Relaxed point defects in La6AlSi2 (Immm)

Each is one defect in a periodic cell, named by the atoms that it adds and removes. Nearby atoms may have rearranged, and its site needn't be the most stable one. Unless it was free, the lattice is the bulk crystal's, which may come from another functional.

One La vacancy (Al6La35Si12), relaxed in r2SCAN:
53
Lattice="0 10.4147 0 0 0 -10.6421 -14.978 -15.6221 15.9631" pbc="T T T"
La 0 8.341 -8.164
La -2.768 0.077 -7.224
Si 0 5.401 -6.492
La -2.176 3.269 -5.485
Si -4.909 -1.238 -5.334
Si -4.923 1.321 -5.34
Al -4.901 5.159 -5.324
La -2.314 7.117 -5.335
Al 0 10.247 -5.217
Si 0 5.199 -4.144
La -2.864 0.02 -3.375
La -5.039 -3.123 -2.765
La 0 2.014 -2.687
La -4.903 3.093 -2.669
La 0 8.148 -2.664
La -2.143 5.088 -1.916
La -7.896 -5.211 -1.843
Si -4.953 0.034 -1.132
Al 0 10.219 -0.219
Si 0 3.843 -0.083
Al -4.985 -5.143 0.017
La -2.743 -1.989 -0.023
La -7.313 -1.826 0.034
La -7.336 1.825 0
Si 0 6.383 -0.047
La -2.443 1.76 0.168
Si -4.968 -0.002 1.241
La -7.955 -5.179 1.889
La -2.039 5.074 1.899
La -9.939 -8.331 2.556
La -4.973 -3.112 2.746
La -10.075 -2.114 2.652
La -5.063 3.11 2.661
La -12.835 -10.534 3.405
La -7.082 -0.003 3.478
Si -10.025 -5.173 4.189
Al -9.993 -10.351 5.338
La -12.235 -7.196 5.298
La -7.642 -3.382 5.321
La -7.665 -7.033 5.355
La -12.535 -3.448 5.489
Si -10.01 -5.209 6.562
La -12.939 -10.548 7.22
La -7.023 0.028 7.21
La -9.915 -2.098 7.982
La -10.005 -8.319 8.067
La -12.21 -5.131 8.739
La -12.802 -12.353 10.478
Al -10.077 -10.463 10.639
La -12.664 -8.505 10.628
Si -10.069 -6.445 10.629
Si -10.055 -3.887 10.623
La -12.114 -5.187 12.588

One Al vacancy (Al5La36Si12), relaxed in r2SCAN:
53
Lattice="0 10.4147 0 0 0 -10.6421 -14.978 -15.6221 15.9631" pbc="T T T"
La 0 2.084 -7.879
La 0 8.33 -7.879
La -2.913 0 -7.135
Si 0 5.207 -6.51
Al 0 0 -5.321
La -2.343 3.393 -5.321
La -2.343 7.022 -5.321
Si 0 5.207 -4.132
La -2.913 0 -3.507
La 0 2.084 -2.763
La 0 8.33 -2.763
La -4.893 -3.112 -2.694
La -4.893 3.112 -2.694
La -7.854 -5.207 -1.923
La -2.024 5.207 -1.784
Si -4.98 0 -1.19
Si -9.911 -6.509 0
Al -5.016 -5.207 0
Si -9.911 -3.905 0
La -7.288 -1.895 0
La -2.52 -1.681 0
Al -9.916 0 0
La -2.52 1.681 0
La -7.288 1.895 0
Si 0 3.575 0
Si 0 6.839 0
Si -4.98 0 1.19
La -2.024 5.207 1.784
La -7.854 -5.207 1.923
La -10.085 -8.32 2.627
La -10.085 -2.095 2.627
La -4.893 -3.112 2.694
La -4.893 3.112 2.694
La -7.124 0 3.398
La -12.955 -10.415 3.537
Si -9.998 -5.207 4.131
La -7.69 -7.102 5.321
La -12.458 -6.888 5.321
Al -5.062 -5.207 5.321
La -12.458 -3.526 5.321
La -7.69 -3.313 5.321
Si -5.067 -1.302 5.321
Al -9.962 0 5.321
Si -5.067 1.302 5.321
Si -9.998 -5.207 6.512
La -12.955 -10.415 7.105
La -7.124 0 7.244
La -10.085 -8.32 8.015
La -10.085 -2.095 8.015
La -12.065 -5.207 8.828
La -12.635 -12.229 10.642
La -12.635 -8.6 10.642
La -12.065 -5.207 12.456

One Si vacancy (Al6La36Si11), relaxed in r2SCAN:
53
Lattice="0 10.4147 0 0 0 -10.6421 -14.978 -15.6221 15.9631" pbc="T T T"
La 0 2.038 -8.16
La 0 8.328 -7.779
La -2.901 -0.007 -7.197
Si 0 5.228 -6.513
Al 0 0.274 -5.321
La -2.246 3.309 -5.321
La -2.387 6.985 -5.321
Si 0 5.228 -4.129
La -2.901 -0.007 -3.445
La 0 8.328 -2.863
La -4.963 -3.134 -2.771
La -4.876 3.127 -2.655
La 0 2.038 -2.482
La -7.849 -5.192 -1.895
La -1.99 5.232 -1.798
Si -5.055 0.005 -1.191
Si -9.955 -6.456 0
Al -4.912 -5.117 0
Si -9.973 -3.895 0
La -7.342 -1.883 0
La -2.86 -1.94 0
Al -9.964 -0.055 0
La -2.68 1.648 0
La -7.338 1.889 0
Si 0 7.091 0
Al 0 10.155 0
Si -5.055 0.005 1.191
La -1.99 5.232 1.798
La -7.849 -5.192 1.895
La -10.015 -8.341 2.55
La -10.102 -2.08 2.666
La -4.876 3.127 2.655
La -4.963 -3.134 2.771
La -7.129 0.016 3.426
La -12.988 -10.39 3.523
Si -9.923 -5.202 4.13
Al -10.066 -10.325 5.321
La -12.118 -7.147 5.321
La -7.636 -7.091 5.321
La -12.298 -3.559 5.321
La -7.64 -3.318 5.321
Si -5.023 -1.249 5.321
Si -5.005 1.312 5.321
Al -5.014 5.152 5.321
Si -9.923 -5.202 6.512
La -12.988 -10.39 7.119
La -7.129 0.016 7.216
La -10.102 -2.08 7.976
La -10.015 -8.341 8.092
La -12.077 -5.214 8.766
La -12.732 -12.313 10.642
La -12.591 -8.637 10.642
La -12.077 -5.214 12.518
